Relaxed structures: P-3m1 PdTe2(0001) on R-3c GaF3(01-12)

7 cells of PdTe2(0001) on 4 of GaF3(01-12), with [1-540] along [01-1-1]; the film is strained by +3.9% and −3.0% in the plane and −0.1% along its normal. The learned potential PET-MAD placed the film on the substrate, for up to three pairs of terminations. DFT then relaxed up to 6 Å on each side of the interface, with the rest of the substrate held and the rest of the film rigid, and the same atoms of each slab alone.

The interface (144 F, 48 Ga, 21 Pd and 42 Te atoms), relaxed in r2SCAN+rVV10:
255
Lattice="0 10.4101 0 -9.6583 -5.2051 0 0 0 50.4" pbc="T T F"
F -7.863 -0.696 7.012
F -3.034 -0.696 7.012
F -7.863 4.509 7.012
F -3.034 4.509 7.012
F -6.17 -2.419 8.23
F -6.17 2.786 8.23
F -1.341 2.786 8.23
F -1.341 7.991 8.23
F -5.623 0.239 8.288
F -0.794 0.239 8.288
F -5.623 5.444 8.288
F -0.794 5.444 8.288
Ga -7.199 -0.825 8.621
Ga -2.37 -0.825 8.621
Ga -7.199 4.38 8.621
Ga -2.37 4.38 8.621
Ga -4.832 1.753 8.959
Ga -0.003 1.753 8.959
Ga -4.832 6.959 8.959
Ga -0.003 6.958 8.959
F -8.685 -1.918 9.236
F -3.856 -1.918 9.236
F -8.097 0.807 9.225
F -3.268 0.807 9.225
F -8.685 3.287 9.236
F -3.856 3.287 9.236
F -8.097 6.013 9.225
F -3.268 6.013 9.225
F -6.631 -0.981 10.485
F -6.631 4.224 10.485
F -1.802 4.224 10.485
F -1.802 9.429 10.485
F -5.55 1.61 10.644
F -0.721 1.61 10.644
F -5.55 6.815 10.644
F -0.721 6.815 10.644
F -8.768 -0.137 11.845
F -3.938 -0.137 11.845
F -8.768 5.068 11.845
F -3.938 5.069 11.845
F -8.141 -2.743 11.85
F -8.141 2.462 11.85
F -3.312 2.462 11.85
F -3.312 7.667 11.85
Ga -7.233 -1.146 12.291
Ga -2.404 -1.147 12.291
Ga -7.233 4.059 12.291
Ga -2.404 4.059 12.291
Ga -9.652 -3.755 12.367
Ga -9.652 1.45 12.367
Ga -4.822 1.45 12.367
Ga -4.822 6.655 12.367
F -5.708 -2.149 12.808
F -6.365 0.453 12.808
F -1.536 0.453 12.808
F -5.708 3.056 12.808
F -0.879 3.056 12.808
F -6.365 5.658 12.808
F -1.536 5.658 12.808
F -0.879 8.261 12.808
F -9.001 -3.937 14.093
F -7.901 -1.334 14.093
F -3.072 -1.334 14.093
F -9.001 1.268 14.093
F -4.172 1.268 14.093
F -7.901 3.871 14.093
F -3.072 3.871 14.093
F -4.172 6.473 14.093
F -6.365 -3.122 15.378
F -5.708 -0.519 15.378
F -6.365 2.083 15.378
F -1.536 2.083 15.378
F -5.708 4.686 15.378
F -0.879 4.686 15.378
F -1.536 7.288 15.378
F -0.879 9.891 15.378
Ga -7.244 -1.515 15.859
Ga -4.829 1.087 15.859
Ga 0 1.087 15.859
Ga -7.244 3.69 15.859
Ga -2.415 3.69 15.859
Ga -4.829 6.292 15.859
Ga 0 6.292 15.859
Ga -2.415 8.895 15.859
F -8.78 -2.512 16.339
F -8.122 0.091 16.339
F -3.293 0.091 16.339
F -8.78 2.693 16.339
F -3.95 2.693 16.339
F -8.122 5.296 16.339
F -3.293 5.296 16.339
F -3.95 7.898 16.339
F -6.586 -1.697 17.625
F -5.487 0.906 17.625
F -0.657 0.906 17.625
F -6.586 3.508 17.625
F -1.757 3.508 17.625
F -5.487 6.111 17.625
F -0.657 6.111 17.625
F -1.757 8.713 17.625
F -8.122 -3.484 18.91
F -8.78 -0.882 18.91
F -3.95 -0.881 18.91
F -8.122 1.721 18.91
F -3.293 1.721 18.91
F -8.78 4.324 18.91
F -3.95 4.324 18.91
F -3.293 6.926 18.91
Ga -7.244 -1.878 19.39
Ga -4.829 0.725 19.39
Ga 0 0.725 19.39
Ga -7.244 3.327 19.39
Ga -2.415 3.327 19.39
Ga -4.829 5.93 19.39
Ga 0 5.93 19.39
Ga -2.415 8.532 19.39
F -5.708 -2.874 19.871
F -6.365 -0.272 19.871
F -1.536 -0.272 19.871
F -5.708 2.331 19.871
F -0.879 2.331 19.871
F -6.365 4.934 19.871
F -1.536 4.934 19.871
F -0.879 7.536 19.871
F -9.001 -4.662 21.156
F -7.901 -2.059 21.156
F -9.001 0.544 21.156
F -4.172 0.544 21.156
F -7.901 3.146 21.156
F -3.072 3.146 21.156
F -4.172 5.749 21.156
F -3.072 8.351 21.156
F -5.708 -1.244 22.441
F -6.365 1.359 22.441
F -1.536 1.359 22.441
F -5.708 3.961 22.441
F -0.879 3.961 22.441
F -6.365 6.564 22.441
F -1.536 6.564 22.441
F -0.879 9.166 22.441
Ga -7.251 -2.24 22.885
Ga -4.837 0.358 22.947
Ga -0.005 0.359 22.945
Ga -7.251 2.963 22.889
Ga -2.421 2.966 22.885
Ga -4.837 5.563 22.942
Ga -0.008 5.564 22.946
Ga -2.421 8.168 22.887
F -8.77 -3.244 23.396
F -8.136 -0.653 23.4
F -3.301 -0.649 23.401
F -8.776 1.963 23.393
F -3.936 1.958 23.395
F -8.134 4.554 23.4
F -3.304 4.557 23.4
F -3.94 7.16 23.402
F -6.527 -2.421 24.613
F -6.554 2.784 24.624
F -1.705 2.791 24.611
F -1.721 7.979 24.622
F -5.461 0.176 24.741
F -0.633 0.186 24.738
F -5.469 5.388 24.736
F -0.638 5.376 24.738
F -8.208 -4.12 26.021
F -8.826 -1.654 25.981
F -3.994 -1.641 26.043
F -8.215 1.069 25.967
F -3.38 1.088 25.953
F -8.852 3.564 26.008
F -4.007 3.566 25.963
F -3.389 6.27 26.032
Ga -7.243 -2.568 26.3
Ga -7.284 2.619 26.318
Ga -2.437 2.639 26.297
Ga -2.423 7.816 26.321
Ga -4.861 0.021 26.577
Ga -0.063 0.009 26.567
Ga -4.908 5.191 26.562
Ga -0.044 5.197 26.566
F -6.435 -1.036 26.935
F -6.497 4.166 26.937
F -1.637 9.365 26.934
F -5.908 1.595 27.017
F -1.086 1.6 27.011
F -1.619 4.16 26.957
F -5.892 6.803 27.02
F -1.045 6.792 27.021
F -8.962 -0.177 28.158
F -4.13 -0.052 28.183
F -4.269 4.948 28.181
F -9.069 5.073 28.194
Te -8.523 1.995 30.334
Te -5.839 -1.107 30.418
Te -1.663 -0.326 30.431
Te -4.394 2.662 30.39
Te -0.305 3.357 30.425
Te -7.126 5.638 30.429
Te -2.999 6.45 30.383
Pd -6.292 1.229 31.716
Pd -4.875 4.958 31.749
Pd -0.75 5.71 31.706
Pd -7.679 -2.505 31.789
Pd -3.537 -1.734 31.778
Pd -2.16 1.957 31.785
Pd -9.038 4.217 31.759
Te -9.564 -3.937 33.115
Te -8.17 -0.198 33.071
Te -4.062 0.542 33.094
Te -6.767 3.504 33.074
Te -2.615 4.261 33.089
Te -5.409 7.218 33.102
Te -1.262 7.968 33.077
Te -5.782 -0.866 35.528
Te -1.643 -0.123 35.528
Te -8.542 2.108 35.528
Te -4.402 2.852 35.528
Te -0.263 3.595 35.528
Te -7.162 5.826 35.528
Te -3.023 6.57 35.528
Pd -7.65 -2.314 36.888
Pd -3.511 -1.571 36.888
Pd -6.271 1.404 36.888
Pd -2.131 2.147 36.888
Pd -9.03 4.378 36.888
Pd -4.891 5.122 36.888
Pd -0.751 5.865 36.888
Te -9.518 -3.762 38.248
Te -8.138 -0.044 38.248
Te -3.999 0.699 38.248
Te -6.758 3.674 38.248
Te -2.619 4.417 38.248
Te -5.378 7.391 38.248
Te -1.239 8.135 38.248
Te -5.877 -0.713 40.687
Te -1.737 0.03 40.687
Te -8.636 2.261 40.687
Te -4.497 3.005 40.687
Te -0.358 3.748 40.687
Te -7.256 5.979 40.687
Te -3.117 6.723 40.687
Pd -7.748 -2.154 42.027
Pd -3.609 -1.41 42.027
Pd -6.368 1.564 42.027
Pd -2.229 2.308 42.027
Pd -9.128 4.539 42.027
Pd -4.989 5.282 42.027
Pd -0.849 6.026 42.027
Te -9.621 -3.589 43.384
Te -5.482 -2.845 43.384
Te -8.242 0.129 43.384
Te -4.102 0.873 43.384
Te -6.862 3.847 43.384
Te -2.723 4.59 43.384
Te -1.343 8.308 43.384

The strained slab of P-3m1 PdTe2(0001) alone (21 Pd and 42 Te atoms), relaxed in r2SCAN+rVV10:
63
Lattice="0 10.4101 0 -9.6583 -5.2051 0 0 0 26.88" pbc="T T F"
Te -5.841 -1.082 6.945
Te -1.702 -0.338 6.945
Te -8.601 1.893 6.945
Te -4.461 2.636 6.946
Te -0.322 3.38 6.945
Te -7.221 5.611 6.944
Te -3.082 6.354 6.944
Pd -7.712 -2.519 8.301
Pd -3.574 -1.776 8.302
Pd -6.333 1.198 8.302
Pd -2.193 1.942 8.302
Pd -9.093 4.173 8.301
Pd -4.954 4.916 8.301
Pd -0.815 5.66 8.301
Te -9.582 -3.961 9.638
Te -8.203 -0.242 9.637
Te -4.063 0.501 9.638
Te -6.824 3.474 9.638
Te -2.684 4.218 9.638
Te -5.443 7.193 9.638
Te -1.304 7.936 9.638
Te -5.946 -0.904 12.08
Te -1.807 -0.161 12.08
Te -8.705 2.07 12.08
Te -4.566 2.814 12.08
Te -0.427 3.557 12.08
Te -7.326 5.788 12.08
Te -3.186 6.532 12.08
Pd -7.814 -2.352 13.439
Pd -3.675 -1.609 13.439
Pd -6.434 1.366 13.439
Pd -2.295 2.109 13.439
Pd -9.194 4.34 13.439
Pd -5.054 5.084 13.439
Pd -0.915 5.827 13.439
Te -8.302 -0.082 14.8
Te -4.162 0.661 14.8
Te -0.023 1.405 14.8
Te -6.922 3.636 14.8
Te -2.783 4.379 14.8
Te -5.542 7.354 14.8
Te -1.403 8.097 14.8
Te -6.04 -0.751 17.239
Te -1.901 -0.008 17.239
Te -8.8 2.223 17.239
Te -4.661 2.967 17.239
Te -0.521 3.71 17.239
Te -7.42 5.941 17.239
Te -3.281 6.685 17.239
Pd -7.912 -2.192 18.579
Pd -3.773 -1.448 18.579
Pd -6.532 1.526 18.579
Pd -2.393 2.27 18.579
Pd -9.291 4.501 18.579
Pd -5.152 5.244 18.579
Pd -1.013 5.988 18.579
Te -5.646 -2.883 19.936
Te -8.405 0.091 19.936
Te -4.266 0.835 19.936
Te -0.127 1.578 19.936
Te -7.026 3.809 19.936
Te -2.886 4.553 19.936
Te -1.507 8.27 19.936
